Relaxed surfaces of Y11AgReNb3O28 (P1)

Miller indices refer to the conventional cell with roughly a = 6.5 Å, b = 12.8 Å, c = 7.4 Å, alpha = 90.0°, beta = 90.0°, gamma = 71.1°. A slab's termination, or an adsorbate's site, needn't be the most stable one. Unless it was free, the lattice is the bulk crystal's, which may come from another functional.

A (12-2) slab (4 Ag, 12 Nb, 112 O, 4 Re and 44 Y atoms), relaxed in r2SCAN with the first 76 atoms held:
176
Lattice="14.8146 0 0 7.29 12.9665 0 0 0 26.7789" pbc="T T F"
O 3.761 6.373 11.125
O 10.983 6.443 11.109
O 14.706 12.927 11.099
O 12.985 4.049 11.154
O 18.113 12.702 11.213
O 16.64 10.251 11.29
O 14.545 6.21 11.372
Y 12.842 7.635 11.627
Y 9.22 1.255 11.66
Y 10.842 4.312 11.705
Y 14.522 10.75 11.745
Y 12.945 0.933 11.81
Ag 1.889 1.11 11.843
Y 5.664 1.36 11.814
Nb 14.743 4.299 11.848
Nb 7.4 4.376 11.82
Y 16.481 7.304 11.792
Y 9.195 7.67 11.787
Nb 18.426 10.809 11.809
Y 5.56 7.405 11.895
Re 11.015 10.696 11.855
Y 3.849 4.356 12.024
Y 7.537 10.973 11.958
O 18.82 8.984 12.342
O 11.028 2.253 12.409
O 14.718 2.436 12.415
O 16.543 4.951 12.426
O 20.182 11.563 12.37
O 7.265 8.743 12.547
O 3.732 2.215 12.602
O 14.551 8.696 12.557
O 11.111 8.976 12.561
O 7.435 2.542 12.708
O 8.851 4.996 12.875
O 5.938 5.161 12.921
O 12.337 11.393 12.901
O 9.734 11.36 13.042
O 12.806 6.644 13.741
O 17.984 11.075 13.737
O 14.378 4.579 13.815
O 9.237 0.668 13.91
O 14.985 11.09 13.928
O 11.383 4.516 13.98
O 9.279 7.504 14.055
O 16.597 7.513 14.142
O 5.652 0.959 14.168
O 12.874 1.029 14.152
O 7.351 11.602 14.197
O 3.717 4.837 14.334
O 5.19 7.288 14.256
O 1.622 0.796 14.415
Y 14.733 2.221 14.671
Y 18.401 8.808 14.703
Y 20.023 11.865 14.748
Y 3.558 1.89 14.836
Y 11.086 2.256 14.831
Y 16.413 5.336 14.788
Y 7.451 1.991 14.939
Re 12.907 5.282 14.898
Nb 5.503 5.394 14.852
Y 7.312 8.486 14.853
Ag 11.07 8.662 14.886
Y 14.846 8.913 14.857
Nb 9.11 11.851 14.891
Nb 16.581 11.928 14.863
Y 9.428 5.559 15.002
Y 13.031 11.909 15.067
O 5.896 3.57 15.385
O 7.259 6.149 15.413
O 20.209 9.806 15.453
O 9.085 9.988 15.458
O 10.91 12.504 15.469
O 9.157 3.329 15.591
O 16.443 3.282 15.6
O 13.003 3.562 15.604
O 12.914 9.768 15.645
O 7.01 8.859 7.646
O 3.371 2.417 7.679
O 15.255 2.937 7.73
O 11.136 9.477 7.791
O 18.706 8.901 7.923
O 20.225 11.57 7.918
O 8.832 4.994 7.951
O 17.088 4.881 8.058
O 12.981 5.455 8.18
O 9.095 11.864 8.19
O 10.175 1.79 8.286
O 5.448 5.426 8.374
O 14.558 9.7 8.442
O 12.694 11.747 8.417
O 7.463 2.392 8.456
Nb 5.555 9.732 8.547
Re 1.963 3.211 8.637
Y 8.96 9.73 8.603
Y 3.497 0.167 8.687
Nb 9.199 3.317 8.715
Ag 14.791 6.587 8.725
Y 7.242 6.695 8.663
Nb 12.706 9.762 8.732
O 16.442 12.006 8.671
Y 7.162 0.093 8.848
Y 5.263 3.282 8.798
Y 11.08 6.344 8.87
Y 18.551 6.755 8.936
Y 18.513 12.794 8.893
Y 13.286 3.551 8.999
Y 16.792 9.799 8.955
Y 7.266 12.791 9.011
O 9.157 7.626 9.306
O 1.746 1.412 9.36
O 10.934 4.125 9.395
O 12.6 7.931 9.43
O 12.93 1.192 9.511
O 5.27 1.181 9.613
O 16.597 7.699 9.592
O 5.605 7.999 9.722
O 7.028 10.532 9.745
O 18.884 10.561 9.917
O 3.231 3.563 10.007
O 15.405 3.816 10.046
O 8.826 3.346 10.665
O 12.576 10.112 10.724
O 10.865 12.097 10.745
O 5.844 3.539 10.905
O 7.408 6.064 10.853
O 9.552 9.899 10.884
O 7.379 12.93 11.143
O 16.616 10.141 15.733
O 14.244 5.985 15.916
O 17.982 12.671 15.912
O 14.991 12.691 15.986
O 11.632 5.965 16.119
O 5.072 5.666 16.757
O 8.731 12.098 16.817
O 16.864 5.721 16.939
O 18.356 8.241 16.896
O 14.711 1.257 16.956
O 20.553 12.111 16.953
O 3.682 2.067 17.148
O 14.904 8.454 17.092
O 7.308 8.554 17.113
O 9.26 5.682 17.18
O 7.329 1.958 17.258
O 11.1 2.181 17.312
Y 5.497 3.428 17.639
Y 16.747 3.589 17.725
Y 7.086 6.421 17.711
Y 20.204 9.722 17.661
Y 9.043 9.86 17.684
Y 9.165 3.433 17.796
Y 12.996 9.494 17.804
Y 10.728 12.867 17.805
Y 16.71 9.503 17.896
Nb 7.464 0.014 17.952
Y 11.314 0.057 18.043
Ag 12.95 3.277 18.028
Y 14.928 6.42 18.036
O 11.114 10.713 17.996
Nb 10.947 6.421 18.078
Nb 18.409 6.572 18.147
Re 21.99 12.869 18.132
O 14.736 11.024 18.151
O 12.713 7.266 18.333
O 5.641 0.179 18.386
O 14.851 4.294 18.436
O 18.398 10.821 18.358
O 7.209 4.399 18.471
O 9.938 7.922 18.509
O 7.269 11.038 18.632
O 3.696 4.702 18.713
O 9.071 0.421 18.774
O 5.182 7.389 18.777
O 1.399 0.383 18.985
O 16.901 7.408 18.996
O 10.841 4.958 19.108
O 13.41 0.444 19.2

A (12-2) slab (4 Ag, 12 Nb, 112 O, 4 Re and 44 Y atoms), relaxed in r2SCAN with the first 73 atoms held:
176
Lattice="14.8146 0 0 7.29 12.9665 0 0 0 27.4778" pbc="T T F"
Y 14.733 2.221 11.627
Y 16.413 5.336 11.745
Y 18.401 8.808 11.66
Y 20.023 11.865 11.705
Y 3.558 1.89 11.792
Y 11.086 2.256 11.787
Nb 5.503 5.394 11.809
Y 7.312 8.486 11.81
Ag 11.07 8.662 11.843
Y 14.846 8.913 11.814
Nb 9.11 11.851 11.848
Nb 16.581 11.928 11.82
Y 7.451 1.991 11.895
Re 12.907 5.282 11.855
Y 9.428 5.559 11.958
Y 13.031 11.909 12.024
O 5.896 3.57 12.342
O 7.259 6.149 12.37
O 20.209 9.806 12.409
O 9.085 9.988 12.415
O 10.91 12.504 12.426
O 9.157 3.329 12.547
O 16.443 3.282 12.557
O 13.003 3.562 12.561
O 12.914 9.768 12.602
O 16.616 10.095 12.708
O 14.229 5.979 12.901
O 18.033 12.548 12.875
O 15.12 12.714 12.921
O 11.626 5.946 13.042
O 14.698 1.23 13.741
O 5.061 5.661 13.737
O 8.745 12.131 13.815
O 16.877 5.676 13.928
O 18.419 8.221 13.91
O 20.565 12.068 13.98
O 3.674 2.099 14.142
O 11.17 2.09 14.055
O 9.243 6.187 14.197
O 14.834 8.511 14.168
O 7.241 8.581 14.152
O 7.081 1.874 14.256
O 12.898 12.39 14.334
O 10.803 8.349 14.415
Y 5.478 3.394 14.703
Y 7.1 6.451 14.748
Y 9.1 9.774 14.671
Y 12.739 9.442 14.836
Y 20.267 9.809 14.831
Y 10.78 12.888 14.788
Y 9.203 3.072 14.853
Ag 12.962 3.248 14.886
Y 16.737 3.499 14.857
Nb 11.001 6.437 14.891
Nb 18.473 6.514 14.863
Y 16.633 9.543 14.939
Re 7.274 12.835 14.898
Nb 14.685 12.947 14.852
Y 11.32 0.145 15.002
Y 14.922 6.495 15.067
O 9.15 0.735 15.413
O 15.078 11.122 15.385
O 7.286 4.392 15.453
O 10.976 4.574 15.458
O 12.801 7.09 15.469
O 14.805 4.354 15.645
O 10.81 10.834 15.6
O 18.338 10.881 15.591
O 7.37 11.114 15.604
O 3.693 4.681 15.751
O 1.306 0.565 15.944
O 5.11 7.134 15.918
O 17.011 7.3 15.964
O 10.989 12.06 7.501
O 8.845 3.486 7.632
O 14.861 6.337 7.825
O 5.767 3.477 7.915
O 7.257 6.18 7.863
O 18.106 12.583 7.928
O 12.326 9.63 7.981
O 10.834 6.661 8.218
O 19.329 9.37 8.226
O 9.695 9.619 8.212
O 7.347 12.947 8.198
O 14.589 12.931 8.338
O 14.524 2.735 8.408
O 18.452 6.556 8.373
O 16.623 10 8.392
Nb 7.398 4.343 8.511
O 12.854 4.949 8.458
Y 12.896 7.287 8.513
Y 9.138 1.285 8.625
Re 11.035 10.777 8.625
Y 12.891 0.834 8.736
Ag 1.805 1.198 8.726
Nb 18.334 10.858 8.685
Y 10.73 4.435 8.762
Nb 14.651 4.52 8.762
Y 5.555 7.399 8.84
Y 16.463 7.465 8.795
Y 14.453 10.722 8.802
Y 8.981 7.408 8.925
Y 5.703 1.411 8.967
Y 7.495 11.025 9.05
O 11.074 2.252 9.107
Y 3.866 4.446 9.062
O 16.485 4.971 9.364
O 20.119 11.645 9.39
O 3.633 2.255 9.518
O 14.465 8.598 9.518
O 7.205 8.776 9.522
O 7.491 2.556 9.694
O 8.802 5.143 9.754
O 12.328 11.337 9.828
O 5.928 5.141 9.898
O 9.767 11.385 9.948
O 17.988 10.903 10.631
O 14.399 4.443 10.709
O 12.863 6.623 10.66
O 9.325 0.637 10.798
O 11.306 4.473 10.939
O 14.977 11.059 10.872
O 12.917 1.082 10.962
O 16.62 7.549 11.033
O 9.334 7.575 11.049
O 5.621 0.99 11.119
O 5.156 7.351 11.095
O 7.334 11.564 11.151
O 1.583 0.797 11.337
O 3.695 4.851 11.281
O 13.582 0.452 16.093
O 6.897 0.251 16.702
O 10.642 6.675 16.802
O 3.904 0.295 16.93
O 5.447 2.812 16.871
O 7.64 6.691 16.929
O 9.074 8.796 16.894
O 11.155 0.239 17.135
O 12.614 2.795 17.086
O 9.21 3.13 17.105
O 12.87 9.633 17.129
O 5.56 9.66 17.148
O 1.861 3.057 17.164
O 16.435 9.546 17.176
Y 14.683 11.054 17.614
Y 14.495 3.762 17.728
Y 7.286 4.268 17.663
Y 11.029 4.327 17.663
Y 11.103 11.14 17.73
Y 12.623 7.438 17.808
Y 18.363 10.863 17.81
Y 9.227 1.058 17.942
Y 3.775 4.085 17.922
Nb 16.754 7.619 17.932
Y 5.713 7.582 18.037
Ag 7.224 10.907 17.988
Y 1.958 1.013 18.084
Nb 5.503 1.158 18.127
Re 9.076 7.456 18.11
O 12.938 5.323 18.203
O 14.881 7.571 18.151
Nb 12.629 1.032 18.251
O 17.117 5.821 18.252
O 5.509 5.387 18.374
O 9.165 11.823 18.409
O 16.42 11.936 18.488
O 14.499 1.68 18.601
O 9.176 5.664 18.621
O 18.325 8.389 18.677
O 12.867 12.255 18.704
O 7.079 1.968 18.777
O 20.111 12.211 18.803
O 10.579 8.004 18.94
O 3.98 1.979 18.976
O 11.234 1.867 19.148
O 7.779 8.022 19.163

A (122) slab (4 Ag, 12 Nb, 112 O, 4 Re and 44 Y atoms), relaxed in r2SCAN with the first 75 atoms held:
176
Lattice="14.84 0 0 -7.3384 12.9392 0 0 0 26.8882" pbc="T T F"
O 5.45 3.215 11.181
O 7.325 6.948 11.206
O 1.865 9.783 11.175
O 10.957 0.39 11.267
O 5.845 9.527 11.304
O 9.837 2.689 11.532
Y 13.15 1.125 11.673
Y 9.444 7.547 11.709
Nb 1.814 1.154 11.826
Y 11.267 4.514 11.806
Y 7.26 4.65 11.789
Nb -1.86 7.572 11.794
Nb 5.528 7.668 11.82
Ag -0.036 10.876 11.836
Y 3.719 10.954 11.784
Y 7.53 11.061 11.767
Re 9.231 1.037 11.859
Y 5.25 1.13 11.887
Y 3.632 4.231 11.927
Y 0.029 4.258 11.884
Y 1.575 7.754 11.882
Y -3.54 10.61 11.852
O 7.518 1.51 12.276
O 9.355 5.455 12.413
O -1.777 5.739 12.445
O 5.311 5.727 12.401
O 3.767 8.108 12.376
O 1.869 5.533 12.494
O 5.735 12.062 12.543
O 1.761 12.232 12.499
O -1.888 11.972 12.588
O 0.269 2.023 12.734
O -3.412 8.36 12.78
O -5.63 12.426 12.815
O 3.251 1.98 12.934
O -0.511 8.197 13.149
O 12.619 1.767 13.739
O 6.006 7.873 13.742
O 9.595 1.368 13.755
O 8.914 7.94 13.832
O 7.543 10.449 13.936
O 11.046 3.92 13.95
O 3.746 10.747 14.047
O 7.385 4.305 14.114
O -0.005 4.363 14.22
O -3.758 10.733 14.226
O 5.455 1.527 14.251
O 3.975 4.107 14.349
O 1.748 7.908 14.311
O 0.628 10.208 14.577
Y 3.941 8.643 14.717
Y 7.573 2.126 14.754
Nb 11.109 2.152 14.838
Y 1.849 5.534 14.828
Y 5.66 5.64 14.812
Y -1.949 12.168 14.834
Nb 3.658 2.247 14.864
Y -0.295 2.333 14.927
Y 9.43 5.19 14.897
Ag -1.906 5.455 14.881
Y -3.959 8.649 14.932
Re 0.022 8.556 14.904
Nb 7.445 8.672 14.871
Y 5.66 11.777 14.928
Y 2.058 12.032 14.851
Y -5.577 11.75 14.972
O -1.691 9.028 15.321
O 3.441 0.306 15.445
O 1.897 2.688 15.42
O 7.484 0.035 15.457
O -0.001 0.112 15.538
O 11.193 0.318 15.49
O -0.109 6.811 15.543
O 3.864 6.641 15.587
O 11.082 6.551 15.633
O 2.195 5.713 7.642
O -1.561 12.103 7.625
O -2.12 5.792 7.736
O 5.263 5.786 7.822
O 1.661 12.292 7.821
O 7.303 1.781 7.91
O 3.83 8.427 7.946
O 9.749 6.311 8.011
O -5.764 12.322 7.956
O 0.059 8.768 8.111
O 5.731 12.858 8.249
O 3.74 2.292 8.315
O 0.112 2.001 8.412
O -3.157 8.145 8.401
O 11.294 2.209 8.531
Nb 3.667 6.579 8.524
O 7.574 8.572 8.453
Nb -0.041 12.911 8.478
Y 3.902 0.098 8.636
Y 0.382 6.694 8.627
Nb -0.01 0.126 8.706
Re -3.497 6.412 8.68
Ag 9.292 3.185 8.84
Y -1.763 3.447 8.817
Y 2.05 3.639 8.809
Y -1.629 10.014 8.77
Y 10.778 0.168 8.858
Y 7.039 6.499 8.85
Y -5.709 10.132 8.884
Y 5.754 2.994 8.975
Y 5.56 9.557 9.033
Y 1.861 9.793 8.986
O 0.064 4.637 9.446
O -3.653 10.923 9.378
O 11.268 4.759 9.517
O 3.855 10.939 9.53
O 7.283 11.09 9.493
O 0.02 11.193 9.541
O 7.485 4.459 9.572
O 2.136 7.468 9.7
O 5.787 0.779 9.756
O 3.54 4.998 9.821
O 5.16 7.4 9.904
O 8.704 0.68 10.14
O -3.509 6.91 10.562
O 0.233 0.389 10.661
O -0.397 7.157 10.677
O 3.209 0.425 10.75
O 1.876 2.96 10.919
O -1.955 9.316 10.891
O 13.016 3.2 10.993
O 9.28 9.711 11.085
O 9.562 2.98 15.806
O 5.925 9.578 15.788
O 7.403 7.03 15.862
O 8.885 9.54 15.967
O 12.511 2.796 16.244
O 4.136 2.477 16.747
O 7.001 2.65 16.836
O 0.408 8.828 16.757
O 3.41 9.092 16.848
O 1.885 11.308 16.923
O 5.682 5.11 16.961
O 1.782 5.299 17.067
O -1.885 11.758 17.112
O -0.132 2.409 17.228
O 9.246 5.355 17.323
O 5.634 11.983 17.334
O -3.76 9.116 17.352
O -5.176 11.617 17.437
Y 3.842 0.341 17.718
Y 2.155 3.199 17.678
Y -1.536 9.584 17.657
Y 0.284 12.597 17.741
Y 0.088 0.053 17.775
Y 3.811 6.445 17.77
Y 0.202 6.675 17.808
Y 10.936 6.829 17.785
Nb 9.155 9.743 17.833
Y 8.927 3.152 17.934
Ag 11.064 0.072 18.012
Re 13.076 3.079 18.041
Y 7.282 6.298 18.001
Y 5.255 9.821 17.997
Nb 5.632 3.32 18.147
Nb 2.016 9.705 18.146
O -1.797 7.437 18.261
O 9.117 1.062 18.37
O 1.973 1.182 18.435
O 11.409 3.59 18.369
O 5.567 7.637 18.398
O -0.909 4.544 18.501
O 9.046 7.946 18.515
O 7.57 10.386 18.523
O 1.896 7.759 18.649
O 3.955 4.216 18.698
O 5.438 1.549 18.8
O 0.258 10.482 18.766
O 7.103 4.163 19.034
O 13.229 1.788 19.183
O 3.383 10.277 19.203

A (010) slab (1 Ag, 3 Nb, 28 O, 1 Re and 11 Y atoms), relaxed in r2SCAN with the first 18 atoms held:
44
Lattice="6.4924 0 0 0.0203 7.4579 0 0 0 27.1523" pbc="T T F"
O 4.06 4.023 11.385
Nb 2.174 3.743 11.749
Nb 2.135 0.003 11.797
Y 5.192 1.933 11.751
Y 5.621 5.616 11.756
O 0.249 0.27 12.241
O 2.727 1.869 12.159
O 0.224 3.534 12.189
O 2.555 7.149 13.627
O 2.32 3.949 13.724
O 5.238 1.942 13.948
O 5.307 5.557 13.996
Y 3.136 1.84 14.534
Y 0.124 3.768 14.685
Y 6.408 7.449 14.807
Y 3.251 5.54 15.075
O 1.122 1.791 15.456
O 1.142 5.685 15.556
O 0.092 3.76 7.792
O 3.272 1.888 7.945
O 3.246 5.529 8.175
Y 1.142 1.971 8.503
Y 4.529 3.705 8.599
Y 1.219 5.328 8.921
Y 4.07 7.451 9.004
O 5.67 5.799 9.537
O 5.555 1.764 9.56
O 1.87 0.181 9.761
O 1.884 3.408 9.882
O 4.079 7.254 11.298
O 1.605 5.586 11.358
O 4.195 0.177 15.903
O 3.861 3.439 15.86
O 6.219 3.723 17.18
O 6.301 7.43 17.279
O 4.051 5.589 17.401
Nb 4.264 3.713 17.608
Y 0.891 1.906 17.66
Ag 1.152 5.527 17.816
Re 4.462 0.097 17.895
O 2.715 0.475 18.03
O 4.95 1.856 18.326
O 2.59 3.277 18.341
O 4.818 6.822 19.404

A (111) slab (3 Ag, 9 Nb, 84 O, 3 Re and 33 Y atoms), relaxed in r2SCAN with the first 57 atoms held:
132
Lattice="9.8746 0 0 1.4118 12.1905 0 0 0 29.6928" pbc="T T F"
O 4.482 3.734 11.938
Y 7.205 7.375 12.009
O 4.894 7.973 11.984
Y 9.393 4.015 12.076
Y 1.401 0.937 12.243
O 1.672 3.323 12.208
O 7.103 9.676 12.171
O 3.609 0.23 12.33
O 9.206 6.213 12.284
Y 4.86 10.163 12.293
O 7.103 4.167 12.506
O 9.547 10.527 12.609
O 1.409 8.193 12.667
O 5.909 1.974 13.123
Y 7.844 0.648 13.224
Re 5.6 3.861 13.43
Y 3.41 7.186 13.42
Nb 1.45 10.008 13.355
O 5.112 5.607 13.638
O 1.51 11.931 13.87
O 3.239 9.502 14.072
O 9.476 4.341 14.285
O 7.731 7.588 14.293
O 2.181 1.521 14.369
Y 7.979 9.86 14.438
Y 4.318 0.747 14.494
Ag 2.133 3.801 14.572
O 5.708 10.334 14.585
O 4.394 3.184 14.677
Y 9.812 6.543 14.686
O 7.956 12.03 14.782
O 8.667 1.866 14.898
O 2.143 6.063 14.857
O 10.3 9.426 14.897
O 6.644 4.142 15.062
O 4.558 7.734 15.462
Y 6.377 6.418 15.704
Y 0.689 0.838 15.786
Nb 8.439 3.545 15.772
Nb 4.27 9.722 15.761
O 3.773 11.52 16.111
O 8.458 5.447 16.39
O 4.873 1.099 16.669
O 8.189 9.99 16.678
O 10.102 3.057 16.794
O 10.513 7.296 16.84
Y 5.137 3.337 16.932
Y 2.95 6.698 16.865
O 2.848 8.999 17.028
Y 7.02 0.26 17.1
O 7.291 2.646 17.065
O 4.95 5.536 17.141
Y 10.48 9.486 17.15
O 10.64 11.743 17.186
O 2.848 3.49 17.363
O 7.028 7.516 17.523
O 5.292 9.85 17.465
O 8.55 4.236 7.116
O 6.054 9.217 7.444
O 1.127 3.522 7.878
O 3.664 11.2 7.861
Re 9.615 4.462 8.434
Y 2.328 1.289 8.459
Nb 5.372 10.592 8.519
O 9.445 6.263 8.554
Y 7.64 8.108 8.632
O 4.264 0.259 8.971
Ag 5.617 3.972 9.133
O 3.839 5.111 9.42
O 7.248 10.234 9.419
O 6.549 2.149 9.517
O 2.236 8.258 9.615
Y 2.283 10.444 9.614
O 0.785 0.641 9.673
O 8.766 3.554 9.67
O 6.423 7.035 9.848
O 9.976 10.94 9.751
Y 8.372 1.114 9.89
Y 4.165 7.236 10.04
O 4.565 9.784 9.981
O 3.072 2.478 10.05
O 0.998 4.869 10.166
O 8.837 8.411 10.504
Nb 2.748 4.256 10.85
Y 10.662 7.078 10.81
Y 4.986 1.517 10.908
Nb 8.486 10.384 10.865
O 6.752 0.081 11.206
O 2.829 6.086 11.587
O 9.147 1.743 11.799
O 2.611 10.754 11.765
O 1.679 1.297 17.913
Y 5.007 12.176 18.095
Nb 7.003 9.33 18.173
Re 1.38 3.098 18.317
Y 9.05 6.462 18.263
O 0.87 4.897 18.533
O 7.109 11.249 18.71
O 8.839 8.815 18.913
O 7.73 0.829 19.189
O 5.206 3.542 19.199
O 3.403 6.836 19.203
O 9.969 2.425 19.511
Ag 7.726 3.089 19.471
Y 3.652 9.105 19.457
O 1.442 9.585 19.483
O 3.591 11.284 19.461
Y 11.172 12.11 19.526
O 7.764 5.361 19.672
O 6.035 8.717 19.716
Y 5.476 5.776 19.757
O 2.367 3.31 19.913
O 4.191 1.008 19.987
O 10.231 7.07 20.342
Y 2.019 5.55 20.462
Nb 9.734 9.089 20.549
Y 6.247 0.157 20.686
Nb 4.39 2.838 20.918
O 9.489 10.891 20.892
O 4.054 4.746 21.237
O 0.759 0.448 21.467
Y 4.294 11.82 21.465
O 5.961 2.236 21.63
Y 1.016 2.555 21.622
Y 8.517 6.099 21.567
O 6.383 6.65 21.647
O 4.078 9.487 21.558
O 10.289 4.674 21.83
O 8.575 8.398 21.895
Y 6.14 8.864 21.873
O 6.374 11.055 21.889
O 3.059 2.046 22.138
